Relaxed structures from a DFT study of SiH3SiH2 adsorbed on Mo(110) precovered with 8.9 Cl per nm²

They can include metastable forms and reference structures, such as a clean host or a free molecule. Learned potentials proposed many of the starting structures, and made any amorphous part.

A slab (Cl10H5Mo64Si2), relaxed in rev-vdW-DF2 with the first 32 atoms held:
81
Lattice="10.9074 0 0 -3.6358 10.2836 0 0 0 25" pbc="T T F"
Mo 0 0 6
Mo 2.727 0 6
Mo 5.454 0 6
Mo 8.181 0 6
Mo -0.909 2.571 6
Mo 1.818 2.571 6
Mo 4.545 2.571 6
Mo 7.272 2.571 6
Mo -1.818 5.142 6
Mo 0.909 5.142 6
Mo 3.636 5.142 6
Mo 6.363 5.142 6
Mo -2.727 7.713 6
Mo 0 7.713 6
Mo 2.727 7.713 6
Mo 5.454 7.713 6
Mo 0.909 1.285 8.226
Mo 3.636 1.285 8.226
Mo 6.363 1.285 8.226
Mo 9.089 1.285 8.226
Mo 0 3.856 8.226
Mo 2.727 3.856 8.226
Mo 5.454 3.856 8.226
Mo 8.181 3.856 8.226
Mo -0.909 6.427 8.226
Mo 1.818 6.427 8.226
Mo 4.545 6.427 8.226
Mo 7.272 6.427 8.226
Mo -1.818 8.998 8.226
Mo 0.909 8.998 8.226
Mo 3.636 8.998 8.226
Mo 6.363 8.998 8.226
Mo 2.727 0.029 10.42
Mo 1.797 2.545 10.428
Mo 3.641 5.144 10.405
Mo 6.364 5.134 10.443
Mo 0.871 5.159 10.438
Mo 5.459 7.716 10.391
Mo 5.46 0.009 10.477
Mo 8.179 0.006 10.494
Mo -0.9 2.554 10.504
Mo 4.579 2.573 10.46
Mo 7.255 2.579 10.529
Mo 9.06 5.16 10.462
Mo -2.708 7.715 10.463
Mo -0.019 7.702 10.476
Mo 2.72 7.731 10.47
Mo -3.593 10.268 10.506
Mo 2.653 3.873 12.485
Mo 9.13 1.229 12.583
Mo 3.639 1.377 12.604
Mo -0.133 3.906 12.602
Mo 7.213 6.354 12.578
Mo 4.516 6.479 12.607
Mo 6.279 8.861 12.59
Mo -1.647 9.116 12.638
Mo 0.901 9.071 12.572
Mo 8.2 3.799 12.72
Mo 1.77 6.367 12.662
Mo -0.867 6.456 12.743
Mo 3.661 9.009 12.684
Mo 6.368 1.27 12.847
Mo 5.359 4.001 12.819
Mo 0.997 1.433 12.889
H 2.998 7.431 13.482
H 2.662 3.721 14.337
Si 3.521 5.086 14.447
Cl 10.372 0.158 14.456
Cl -2.356 7.543 14.465
Cl 8.022 2.069 14.598
Cl 4.957 2.294 14.602
Cl 6.964 4.889 14.616
Cl 2.264 9.647 14.647
Cl 2.467 0.35 14.655
Cl 5.07 7.909 14.706
Cl 0.356 3.048 14.836
Cl 0.579 6.518 14.832
Si 3.559 5.379 16.777
H 2.968 6.702 17.126
H 4.976 5.32 17.243
H 2.773 4.276 17.403

A slab (Cl10H5Mo64Si2), relaxed in rev-vdW-DF2 with the first 32 atoms held:
81
Lattice="10.9074 0 0 -3.6358 10.2836 0 0 0 25" pbc="T T F"
Mo 0 0 6
Mo 2.727 0 6
Mo 5.454 0 6
Mo 8.181 0 6
Mo -0.909 2.571 6
Mo 1.818 2.571 6
Mo 4.545 2.571 6
Mo 7.272 2.571 6
Mo -1.818 5.142 6
Mo 0.909 5.142 6
Mo 3.636 5.142 6
Mo 6.363 5.142 6
Mo -2.727 7.713 6
Mo 0 7.713 6
Mo 2.727 7.713 6
Mo 5.454 7.713 6
Mo 0.909 1.285 8.226
Mo 3.636 1.285 8.226
Mo 6.363 1.285 8.226
Mo 9.089 1.285 8.226
Mo 0 3.856 8.226
Mo 2.727 3.856 8.226
Mo 5.454 3.856 8.226
Mo 8.181 3.856 8.226
Mo -0.909 6.427 8.226
Mo 1.818 6.427 8.226
Mo 4.545 6.427 8.226
Mo 7.272 6.427 8.226
Mo -1.818 8.998 8.226
Mo 0.909 8.998 8.226
Mo 3.636 8.998 8.226
Mo 6.363 8.998 8.226
Mo 5.476 0.036 10.416
Mo 1.815 2.53 10.395
Mo 4.557 2.586 10.438
Mo 6.362 5.145 10.45
Mo 9.059 5.123 10.425
Mo 3.625 5.157 10.409
Mo 5.479 7.739 10.442
Mo -0.903 10.282 10.445
Mo 8.195 0.002 10.516
Mo 7.248 2.593 10.519
Mo 9.987 2.558 10.484
Mo 0.887 5.144 10.478
Mo -2.711 7.722 10.471
Mo 0.001 7.717 10.463
Mo 2.732 7.724 10.496
Mo -3.597 10.26 10.526
Mo 2.631 3.849 12.52
Mo 3.626 1.331 12.582
Mo 9.085 1.289 12.579
Mo 0.081 3.733 12.585
Mo -1.022 6.186 12.619
Mo 7.228 6.401 12.574
Mo 4.464 6.471 12.644
Mo 3.663 9.002 12.65
Mo 1.049 9.179 12.581
Mo 0.925 1.279 12.688
Mo 5.383 3.965 12.678
Mo 1.729 6.478 12.7
Mo -1.667 8.883 12.731
Mo 6.294 1.318 12.781
Mo 8.215 3.905 12.828
Mo 6.402 8.901 12.807
Cl 0.055 7.676 14.331
H 2.427 3.796 14.381
Cl 10.31 0.48 14.543
Si 3.257 5.229 14.498
Cl 2.368 0.476 14.595
Cl 7.883 2.117 14.57
Cl 4.874 2.373 14.581
Cl 6.79 4.961 14.616
H 1.937 6.14 14.567
Cl 4.83 7.984 14.618
Cl 7.875 7.953 14.643
Cl -0.922 4.588 14.658
Cl 2.352 9.784 14.655
Si 3.633 5.2 16.822
H 4.868 4.43 17.145
H 3.766 6.602 17.316
H 2.454 4.554 17.473

A slab (Cl10H5Mo64Si2), relaxed in rev-vdW-DF2 with the first 32 atoms held:
81
Lattice="10.9074 0 0 -3.6358 10.2836 0 0 0 25" pbc="T T F"
Mo 0 0 6
Mo 2.727 0 6
Mo 5.454 0 6
Mo 8.181 0 6
Mo -0.909 2.571 6
Mo 1.818 2.571 6
Mo 4.545 2.571 6
Mo 7.272 2.571 6
Mo -1.818 5.142 6
Mo 0.909 5.142 6
Mo 3.636 5.142 6
Mo 6.363 5.142 6
Mo -2.727 7.713 6
Mo 0 7.713 6
Mo 2.727 7.713 6
Mo 5.454 7.713 6
Mo 0.909 1.285 8.226
Mo 3.636 1.285 8.226
Mo 6.363 1.285 8.226
Mo 9.089 1.285 8.226
Mo 0 3.856 8.226
Mo 2.727 3.856 8.226
Mo 5.454 3.856 8.226
Mo 8.181 3.856 8.226
Mo -0.909 6.427 8.226
Mo 1.818 6.427 8.226
Mo 4.545 6.427 8.226
Mo 7.272 6.427 8.226
Mo -1.818 8.998 8.226
Mo 0.909 8.998 8.226
Mo 3.636 8.998 8.226
Mo 6.363 8.998 8.226
Mo 5.476 0.036 10.416
Mo 1.815 2.53 10.395
Mo 4.557 2.586 10.437
Mo 6.362 5.145 10.45
Mo 9.059 5.123 10.425
Mo 3.625 5.157 10.409
Mo 5.479 7.739 10.442
Mo -0.903 10.282 10.446
Mo 8.194 0.002 10.516
Mo 7.248 2.593 10.519
Mo 9.987 2.558 10.483
Mo 0.887 5.144 10.478
Mo -2.711 7.722 10.471
Mo 0.001 7.717 10.463
Mo 2.732 7.724 10.496
Mo -3.597 10.26 10.526
Mo 2.631 3.849 12.519
Mo 3.626 1.332 12.582
Mo 9.085 1.289 12.579
Mo 0.081 3.733 12.585
Mo -1.021 6.187 12.619
Mo 7.229 6.402 12.574
Mo 4.465 6.471 12.644
Mo 1.049 9.18 12.581
Mo 0.924 1.279 12.688
Mo 5.383 3.964 12.677
Mo 1.728 6.478 12.7
Mo -1.667 8.882 12.731
Mo 3.663 9.002 12.65
Mo 6.293 1.318 12.782
Mo 8.216 3.905 12.827
Mo 6.402 8.901 12.807
Cl 0.055 7.676 14.331
H 2.427 3.795 14.38
Cl 10.31 0.48 14.543
Si 3.257 5.229 14.497
Cl 2.368 0.475 14.594
Cl 7.883 2.117 14.569
Cl 4.874 2.374 14.584
Cl 6.792 4.961 14.612
H 1.936 6.138 14.567
Cl 4.83 7.982 14.62
Cl 7.875 7.953 14.643
Cl -0.921 4.588 14.658
Cl 2.353 9.785 14.655
Si 3.638 5.206 16.821
H 4.926 4.524 17.138
H 3.671 6.611 17.322
H 2.509 4.473 17.468

A slab (Cl10H5Mo64Si2), relaxed in rev-vdW-DF2 with the first 32 atoms held:
81
Lattice="10.9074 0 0 -3.6358 10.2836 0 0 0 25" pbc="T T F"
Mo 0 0 6
Mo 2.727 0 6
Mo 5.454 0 6
Mo 8.181 0 6
Mo -0.909 2.571 6
Mo 1.818 2.571 6
Mo 4.545 2.571 6
Mo 7.272 2.571 6
Mo -1.818 5.142 6
Mo 0.909 5.142 6
Mo 3.636 5.142 6
Mo 6.363 5.142 6
Mo -2.727 7.713 6
Mo 0 7.713 6
Mo 2.727 7.713 6
Mo 5.454 7.713 6
Mo 0.909 1.285 8.226
Mo 3.636 1.285 8.226
Mo 6.363 1.285 8.226
Mo 9.089 1.285 8.226
Mo 0 3.856 8.226
Mo 2.727 3.856 8.226
Mo 5.454 3.856 8.226
Mo 8.181 3.856 8.226
Mo -0.909 6.427 8.226
Mo 1.818 6.427 8.226
Mo 4.545 6.427 8.226
Mo 7.272 6.427 8.226
Mo -1.818 8.998 8.226
Mo 0.909 8.998 8.226
Mo 3.636 8.998 8.226
Mo 6.363 8.998 8.226
Mo 10.899 0.009 10.396
Mo 7.273 2.574 10.447
Mo 0.907 5.129 10.439
Mo 3.626 5.136 10.449
Mo 0.007 7.709 10.43
Mo 2.743 7.723 10.432
Mo 5.458 7.727 10.428
Mo 2.739 0.007 10.481
Mo 8.184 0.007 10.499
Mo 1.807 2.573 10.457
Mo 4.536 2.573 10.479
Mo 9.994 2.563 10.499
Mo -1.793 5.134 10.464
Mo 6.359 5.152 10.476
Mo 8.182 7.7 10.48
Mo 1.832 10.27 10.46
Mo -1.854 9.023 12.528
Mo 3.666 1.303 12.603
Mo 8.132 3.827 12.647
Mo 7.277 6.394 12.608
Mo 1.755 6.489 12.559
Mo 4.553 6.452 12.647
Mo 0.9 1.247 12.658
Mo 9.14 1.238 12.654
Mo 6.379 1.346 12.65
Mo 0.024 3.905 12.705
Mo 2.745 3.898 12.706
Mo 5.4 3.902 12.735
Mo -0.847 6.392 12.694
Mo 0.96 8.978 12.686
Mo 3.588 8.974 12.708
Mo 6.38 8.981 12.656
H 1.603 6.512 14.418
Cl 4.941 0.452 14.501
Cl 2.353 1.977 14.526
Cl 7.875 2.148 14.521
H 2.546 4.353 14.529
Cl 8.502 5.493 14.509
Cl 6.048 7.307 14.488
Cl 10.428 0.291 14.582
Si 3.101 5.825 14.605
Cl -0.747 8.249 14.571
Cl -0.025 3.78 15.082
Cl 5.401 3.894 15.143
Cl 3.67 9.035 15.108
Si 3.311 6.031 16.937
H 4.658 6.567 17.274
H 2.244 6.955 17.418
H 3.125 4.675 17.529

A slab (Cl10H5Mo64Si2), relaxed in rev-vdW-DF2 with the first 32 atoms held:
81
Lattice="10.9074 0 0 -3.6358 10.2836 0 0 0 25" pbc="T T F"
Mo 0 0 6
Mo 2.727 0 6
Mo 5.454 0 6
Mo 8.181 0 6
Mo -0.909 2.571 6
Mo 1.818 2.571 6
Mo 4.545 2.571 6
Mo 7.272 2.571 6
Mo -1.818 5.142 6
Mo 0.909 5.142 6
Mo 3.636 5.142 6
Mo 6.363 5.142 6
Mo -2.727 7.713 6
Mo 0 7.713 6
Mo 2.727 7.713 6
Mo 5.454 7.713 6
Mo 0.909 1.285 8.226
Mo 3.636 1.285 8.226
Mo 6.363 1.285 8.226
Mo 9.089 1.285 8.226
Mo 0 3.856 8.226
Mo 2.727 3.856 8.226
Mo 5.454 3.856 8.226
Mo 8.181 3.856 8.226
Mo -0.909 6.427 8.226
Mo 1.818 6.427 8.226
Mo 4.545 6.427 8.226
Mo 7.272 6.427 8.226
Mo -1.818 8.998 8.226
Mo 0.909 8.998 8.226
Mo 3.636 8.998 8.226
Mo 6.363 8.998 8.226
Mo 3.631 5.14 10.336
Mo -3.623 10.278 10.342
Mo 8.19 0.002 10.446
Mo -0.895 2.578 10.421
Mo 1.827 2.57 10.418
Mo 5.453 7.705 10.417
Mo 4.53 2.574 10.52
Mo 7.235 2.589 10.522
Mo -1.804 5.149 10.484
Mo 0.908 5.122 10.458
Mo 6.36 5.124 10.495
Mo -0.016 7.733 10.543
Mo 2.741 7.718 10.463
Mo 8.177 7.699 10.488
Mo -0.91 10.281 10.499
Mo 1.828 10.28 10.542
Mo 0.785 1.165 12.519
Mo 2.907 4.026 12.535
Mo 4.535 6.202 12.51
Mo 6.47 9.11 12.497
Mo 9.065 1.302 12.582
Mo 0.099 3.829 12.649
Mo 8.287 3.846 12.649
Mo -0.889 6.377 12.649
Mo 1.812 6.452 12.633
Mo 6.411 1.268 12.665
Mo 3.587 1.365 12.709
Mo 7.26 6.476 12.674
Mo 3.752 8.941 12.738
Mo 0.931 8.99 12.661
Mo -1.791 8.966 12.873
Mo 5.667 3.82 13.069
Cl 1.829 2.562 14.302
Cl 5.503 7.678 14.303
H 8.812 4.019 14.496
Cl 7.83 0.436 14.586
Cl 5.069 1.962 14.648
Cl 0.393 5.398 14.605
Cl -2.187 7.13 14.635
Cl 2.281 8.03 14.578
Cl -3.385 10.096 14.594
Cl 4.014 4.937 14.656
Cl -0.287 9.766 14.692
Si 7.299 4.018 15.07
H 7.411 2.742 15.863
H 6.663 6.827 16.758
Si 7.147 5.431 16.952
H 8.47 5.473 17.65
H 6.173 4.719 17.839

A slab (Cl10Mo64), relaxed in rev-vdW-DF2 with the first 32 atoms held:
74
Lattice="10.9074 0 0 -3.6358 10.2836 0 0 0 25" pbc="T T F"
Mo 0 0 6
Mo 2.727 0 6
Mo 5.454 0 6
Mo 8.181 0 6
Mo -0.909 2.571 6
Mo 1.818 2.571 6
Mo 4.545 2.571 6
Mo 7.272 2.571 6
Mo -1.818 5.142 6
Mo 0.909 5.142 6
Mo 3.636 5.142 6
Mo 6.363 5.142 6
Mo -2.727 7.713 6
Mo 0 7.713 6
Mo 2.727 7.713 6
Mo 5.454 7.713 6
Mo 0.909 1.285 8.226
Mo 3.636 1.285 8.226
Mo 6.363 1.285 8.226
Mo 9.089 1.285 8.226
Mo 0 3.856 8.226
Mo 2.727 3.856 8.226
Mo 5.454 3.856 8.226
Mo 8.181 3.856 8.226
Mo -0.909 6.427 8.226
Mo 1.818 6.427 8.226
Mo 4.545 6.427 8.226
Mo 7.272 6.427 8.226
Mo -1.818 8.998 8.226
Mo 0.909 8.998 8.226
Mo 3.636 8.998 8.226
Mo 6.363 8.998 8.226
Mo 10.899 0.006 10.411
Mo 7.28 2.564 10.411
Mo 0.899 5.127 10.411
Mo 2.737 7.728 10.409
Mo 5.449 0.002 10.46
Mo 8.202 0.03 10.452
Mo 9.977 2.54 10.453
Mo 1.822 2.568 10.46
Mo 4.513 2.581 10.513
Mo 3.627 5.148 10.481
Mo 9.086 5.145 10.46
Mo 6.343 5.168 10.512
Mo -2.707 7.686 10.512
Mo 0.009 7.706 10.48
Mo 5.457 7.709 10.46
Mo -0.878 10.274 10.512
Mo 0.015 3.878 12.467
Mo 1.819 6.429 12.53
Mo 3.619 8.974 12.467
Mo 3.635 1.285 12.626
Mo 9.089 1.284 12.645
Mo 5.488 3.832 12.559
Mo 7.272 6.426 12.626
Mo -1.853 9.023 12.559
Mo 0.9 1.239 12.66
Mo 6.372 1.33 12.659
Mo 8.139 3.832 12.66
Mo 6.401 9.021 12.66
Mo 2.676 3.92 12.813
Mo -0.832 6.401 12.81
Mo 4.47 6.454 12.812
Mo 0.958 8.937 12.81
Cl 10.368 0.381 14.608
Cl 4.984 0.485 14.584
Cl 2.287 2.085 14.584
Cl 7.81 2.19 14.608
Cl 4.4 4.6 14.641
Cl 0.851 5.053 14.554
Cl 8.478 5.421 14.584
Cl 6.07 7.431 14.585
Cl 2.792 7.801 14.556
Cl -0.765 8.252 14.64
